Relaxed structures: P42/mnm TiO2(101) on P-31m SrSb2O6(10-11)

3 cells of TiO2(101) on 2 of SrSb2O6(10-11), with [10-1] along [1-210]; the film is strained by +2.3% and −3.1% in the plane and +0.6% along its normal. The learned potential PET-MAD placed the film on the substrate, for up to three pairs of terminations. DFT then relaxed up to 6 Å on each side of the interface, with the rest of the substrate held and the rest of the film rigid, and the same atoms of each slab alone.

The interface (168 O, 24 Sb, 12 Sr and 48 Ti atoms), relaxed in r2SCAN+rVV10:
252
Lattice="5.2861 0 0 0 14.0786 0 0 0 53.76" pbc="T T F"
O 4.782 0.345 7.007
O 3.729 3.114 6.969
O 2.139 7.385 7.007
O 1.086 10.154 6.969
Sb 5.244 2.027 7.662
O 0.985 3.767 7.698
Sb 2.601 9.067 7.662
O 3.628 10.806 7.698
Sr 0.146 6.207 8.025
Sr 2.789 13.246 8.025
O 1.722 1.429 8.394
O 4.365 8.469 8.394
Sb 2.661 3.19 8.62
Sb 0.018 10.229 8.62
O 3.3 5.043 9.061
O 0.657 12.082 9.061
O 4.269 2.214 9.353
O 1.625 9.253 9.353
O 0.986 6.155 10.379
O 3.629 13.195 10.379
O 1.959 3.378 10.489
O 4.602 10.417 10.489
Sb 2.644 5.191 10.947
Sb 0.001 12.23 10.947
O 3.63 6.897 11.262
O 0.987 13.937 11.262
Sr 0.02 2.183 11.592
Sr 2.663 9.222 11.592
O 4.29 4.482 11.834
O 1.647 11.521 11.834
Sb 0 6.186 12.121
Sb 2.643 13.225 12.121
O 3.294 0.98 12.56
O 0.651 8.02 12.56
O 1.647 5.215 12.69
O 4.29 12.254 12.69
O 0.996 2.102 13.871
O 3.639 9.142 13.871
O 4.636 6.337 14
O 1.992 13.377 14
Sb 2.643 1.131 14.44
Sb 0 8.171 14.44
O 3.639 2.835 14.727
O 0.996 9.874 14.727
Sr 2.643 5.147 15.019
Sr 0 12.187 15.019
O 4.29 0.42 15.311
O 1.647 7.459 15.311
Sb 0 2.124 15.599
Sb 2.643 9.163 15.599
O 0.651 3.957 16.038
O 3.294 10.997 16.038
O 1.647 1.153 16.167
O 4.29 8.192 16.167
O 3.639 5.08 17.349
O 0.996 12.119 17.349
O 4.636 2.275 17.478
O 1.992 9.314 17.478
Sb 0 4.108 17.917
Sb 2.643 11.148 17.917
O 0.996 5.812 18.205
O 3.639 12.852 18.205
Sr 2.643 1.085 18.497
Sr 0 8.124 18.497
O 1.647 3.397 18.789
O 4.29 10.437 18.789
Sb 2.643 5.101 19.076
Sb 0 12.14 19.076
O 3.294 6.934 19.515
O 0.651 13.974 19.515
O 4.29 4.13 19.645
O 1.647 11.169 19.645
O 3.639 1.017 20.826
O 0.996 8.057 20.826
O 1.992 5.252 20.956
O 4.636 12.291 20.956
Sb 0 0.046 21.395
Sb 2.643 7.086 21.395
O 0.977 1.754 21.6
O 3.646 8.792 21.724
Sr 5.244 4.037 21.984
Sr 2.676 11.125 22.012
O 1.667 13.395 22.158
O 4.282 6.394 22.331
Sb 2.62 1.036 22.482
Sb 0.012 8.104 22.599
O 3.109 2.923 23.007
O 0.683 9.929 23.03
O 4.277 0.093 23.104
O 1.659 7.123 23.149
O 1.808 1.056 24.23
O 0.74 3.961 24.401
O 3.802 11.217 24.403
O 4.707 8.3 24.535
Sb 2.344 2.855 24.86
Sb 0.134 10.139 24.945
O 1.125 11.865 25.082
Sr 5.238 14.032 25.401
Sr 2.658 7.016 25.543
O 3.973 2.085 25.573
O 3.263 4.514 25.611
O 1.843 9.527 25.796
Sb 5.009 3.692 26.13
Sb 2.754 11.345 26.092
O 1.116 2.317 26.305
O 3.045 13.276 26.573
O 4.484 10.373 26.719
O 0.398 5.399 26.785
O 1.949 7.281 27.91
O 4.525 7.693 27.886
O 2.027 11.426 27.901
O 4.7 3.169 28.014
O 4.821 12.539 28.179
O 2.221 2.42 28.378
Ti 0.423 6.371 28.393
Ti 3.222 13.371 28.544
Ti 0.34 10.986 28.641
Ti 0.664 1.763 28.817
Ti 3.115 8.47 28.798
Ti 3.183 3.858 29.016
O 1.479 0.037 29.278
O 4.134 0.769 29.303
O 1.58 4.794 29.425
O 4.187 5.456 29.389
O 1.455 9.412 29.411
O 4.104 10.072 29.404
O 3.074 12.449 30.314
O 0.433 7.143 30.409
O 0.445 11.743 30.424
O 0.453 2.444 30.476
O 3.061 7.747 30.454
O 3.143 3.151 30.66
Ti 1.495 13.229 31.045
Ti 4.231 6.319 31.114
Ti 1.39 8.664 31.113
Ti 4.073 10.961 31.129
Ti 4.127 1.455 31.175
Ti 1.479 4.08 31.206
O 5.209 0.063 31.831
O 2.55 0.692 31.843
O 5.171 4.798 31.905
O 2.55 5.454 31.892
O 5.169 9.495 31.886
O 2.548 10.112 31.876
O 4.14 2.378 32.908
O 1.477 3.073 32.908
O 4.114 7.144 32.892
O 1.453 7.755 32.903
O 4.095 11.853 32.866
O 1.462 12.444 32.858
Ti 2.531 1.573 33.621
Ti 5.172 3.92 33.624
Ti 2.531 6.266 33.621
Ti 5.172 8.613 33.624
Ti 2.531 10.959 33.621
Ti 5.172 13.306 33.624
O 3.626 0.108 34.378
O 0.987 0.693 34.377
O 3.626 4.801 34.378
O 0.987 5.386 34.377
O 3.626 9.494 34.378
O 0.987 10.079 34.377
O 2.52 2.454 35.372
O 5.164 3.037 35.37
O 2.52 7.147 35.372
O 5.164 7.729 35.37
O 2.52 11.84 35.372
O 5.164 12.422 35.37
Ti 0.98 1.573 36.122
Ti 3.62 3.92 36.125
Ti 0.98 6.266 36.122
Ti 3.62 8.613 36.125
Ti 0.98 10.959 36.122
Ti 3.62 13.306 36.125
O 2.074 0.108 36.879
O 4.721 0.693 36.878
O 2.074 4.801 36.879
O 4.721 5.386 36.878
O 2.074 9.494 36.879
O 4.721 10.079 36.878
O 0.968 2.454 37.873
O 3.612 3.037 37.871
O 0.968 7.147 37.873
O 3.612 7.729 37.871
O 0.968 11.84 37.873
O 3.612 12.422 37.871
Ti 4.714 1.573 38.623
Ti 2.068 3.92 38.626
Ti 4.714 6.266 38.623
Ti 2.068 8.613 38.626
Ti 4.714 10.959 38.623
Ti 2.068 13.306 38.626
O 0.522 0.108 39.38
O 3.169 0.693 39.379
O 0.522 4.801 39.38
O 3.169 5.386 39.379
O 0.522 9.494 39.38
O 3.169 10.079 39.379
O 4.702 2.454 40.374
O 2.06 3.037 40.372
O 4.702 7.147 40.374
O 2.06 7.729 40.372
O 4.702 11.84 40.374
O 2.06 12.422 40.372
Ti 3.162 1.573 41.123
Ti 0.516 3.92 41.127
Ti 3.162 6.266 41.123
Ti 0.516 8.613 41.127
Ti 3.162 10.959 41.123
Ti 0.516 13.306 41.127
O 4.247 0.086 41.869
O 1.604 0.711 41.875
O 4.247 4.779 41.869
O 1.604 5.404 41.875
O 4.247 9.472 41.869
O 1.604 10.097 41.875
O 3.159 2.445 42.877
O 0.516 3.044 42.877
O 3.159 7.138 42.877
O 0.516 7.737 42.877
O 3.159 11.831 42.877
O 0.516 12.43 42.877
Ti 1.614 1.666 43.642
Ti 4.258 3.821 43.648
Ti 1.614 6.359 43.642
Ti 4.258 8.514 43.648
Ti 1.614 11.052 43.642
Ti 4.258 13.207 43.648
O 2.658 0.112 44.297
O 0.015 0.684 44.297
O 2.658 4.805 44.297
O 0.015 5.377 44.297
O 2.658 9.498 44.297
O 0.015 10.069 44.297
O 1.556 2.446 45.382
O 4.201 3.042 45.378
O 1.556 7.139 45.382
O 4.201 7.735 45.378
O 1.556 11.832 45.382
O 4.201 12.428 45.378
Ti 5.199 1.359 45.987
Ti 2.553 4.127 45.986
Ti 5.199 6.051 45.987
Ti 2.553 8.82 45.986
Ti 5.199 10.744 45.987
Ti 2.553 13.513 45.986
O 1.107 0.163 46.783
O 3.75 0.633 46.78
O 1.107 4.856 46.783
O 3.75 5.326 46.78
O 1.107 9.549 46.783
O 3.75 10.019 46.78

The strained slab of P42/mnm TiO2(101) alone (96 O and 48 Ti atoms), relaxed in r2SCAN+rVV10:
144
Lattice="5.2861 0 0 0 14.0786 0 0 0 32" pbc="T T F"
O 1.954 2.523 6.596
O 4.598 2.978 6.598
O 1.955 7.214 6.596
O 4.598 7.672 6.597
O 1.955 11.907 6.596
O 4.598 12.364 6.597
Ti 0.509 1.777 7.376
Ti 3.151 3.721 7.375
Ti 0.506 6.472 7.376
Ti 3.148 8.413 7.376
Ti 0.507 11.165 7.375
Ti 3.149 13.107 7.376
O 1.487 0.102 8
O 4.13 0.704 8.002
O 1.486 4.796 8.002
O 4.13 5.398 8.001
O 1.487 9.488 8.001
O 4.13 10.091 8.002
O 0.407 2.454 9.075
O 3.05 3.046 9.075
O 0.406 7.147 9.075
O 3.048 7.738 9.075
O 0.406 11.84 9.075
O 3.049 12.431 9.075
Ti 4.081 1.49 9.729
Ti 1.437 4.01 9.731
Ti 4.081 6.183 9.73
Ti 1.437 8.703 9.732
Ti 4.081 10.875 9.728
Ti 1.437 13.395 9.733
O 5.181 0.101 10.5
O 2.538 0.707 10.499
O 5.18 4.794 10.499
O 2.538 5.4 10.499
O 5.181 9.487 10.5
O 2.538 10.093 10.499
O 4.096 2.438 11.502
O 1.453 3.064 11.502
O 4.097 7.131 11.501
O 1.453 7.756 11.501
O 4.097 11.824 11.502
O 1.453 12.45 11.501
Ti 2.536 1.577 12.247
Ti 2.536 6.27 12.247
Ti 2.536 10.963 12.247
Ti 5.176 3.924 12.251
Ti 5.176 8.616 12.251
Ti 5.176 13.309 12.251
O 3.63 0.112 13.004
O 0.991 0.697 13.003
O 3.63 4.805 13.004
O 0.991 5.389 13.003
O 3.63 9.498 13.004
O 0.991 10.082 13.003
O 2.525 2.458 13.998
O 5.168 3.04 13.996
O 2.525 7.151 13.998
O 5.168 7.733 13.996
O 2.525 11.844 13.998
O 5.168 12.426 13.996
Ti 0.984 1.577 14.748
Ti 0.984 6.27 14.748
Ti 0.984 10.963 14.748
Ti 3.625 3.924 14.751
Ti 3.625 8.616 14.751
Ti 3.625 13.309 14.751
O 2.078 0.112 15.505
O 4.725 0.697 15.504
O 2.078 4.805 15.505
O 4.725 5.389 15.504
O 2.078 9.498 15.505
O 4.725 10.082 15.504
O 0.973 2.458 16.499
O 3.617 3.04 16.497
O 0.973 7.151 16.499
O 3.617 7.733 16.497
O 0.973 11.844 16.499
O 3.617 12.426 16.497
Ti 4.718 1.577 17.249
Ti 4.718 6.27 17.249
Ti 4.718 10.963 17.249
Ti 2.073 3.924 17.252
Ti 2.073 8.616 17.252
Ti 2.073 13.309 17.252
O 0.526 0.112 18.006
O 3.174 0.697 18.005
O 0.526 4.805 18.006
O 3.174 5.389 18.005
O 0.526 9.498 18.006
O 3.174 10.082 18.005
O 4.707 2.458 19
O 2.065 3.04 18.998
O 4.707 7.151 19
O 2.065 7.733 18.998
O 4.707 11.844 19
O 2.065 12.426 18.998
Ti 3.166 1.577 19.75
Ti 3.166 6.27 19.75
Ti 3.166 10.963 19.75
Ti 0.521 3.924 19.753
Ti 0.521 8.616 19.753
Ti 0.521 13.309 19.753
O 4.251 0.09 20.495
O 1.608 0.715 20.501
O 4.251 4.783 20.495
O 1.608 5.408 20.501
O 4.251 9.476 20.495
O 1.608 10.101 20.501
O 3.164 2.449 21.503
O 0.52 3.047 21.503
O 3.164 7.141 21.503
O 0.52 7.74 21.503
O 3.164 11.834 21.503
O 0.52 12.433 21.503
Ti 1.619 1.669 22.268
Ti 4.262 3.825 22.274
Ti 1.619 6.362 22.268
Ti 4.262 8.518 22.274
Ti 1.619 11.055 22.268
Ti 4.262 13.211 22.274
O 2.663 0.116 22.923
O 0.02 0.687 22.923
O 2.663 4.809 22.923
O 0.02 5.38 22.923
O 2.663 9.502 22.923
O 0.02 10.073 22.923
O 1.561 2.45 24.008
O 4.206 3.046 24.004
O 1.561 7.143 24.008
O 4.206 7.739 24.004
O 1.561 11.836 24.008
O 4.206 12.432 24.004
Ti 5.203 1.362 24.613
Ti 2.557 4.131 24.612
Ti 5.203 6.055 24.613
Ti 2.557 8.824 24.612
Ti 5.203 10.748 24.613
Ti 2.557 13.517 24.612
O 1.112 0.167 25.41
O 3.754 0.637 25.406
O 1.112 4.859 25.41
O 3.754 5.33 25.406
O 1.112 9.552 25.41
O 3.754 10.023 25.406
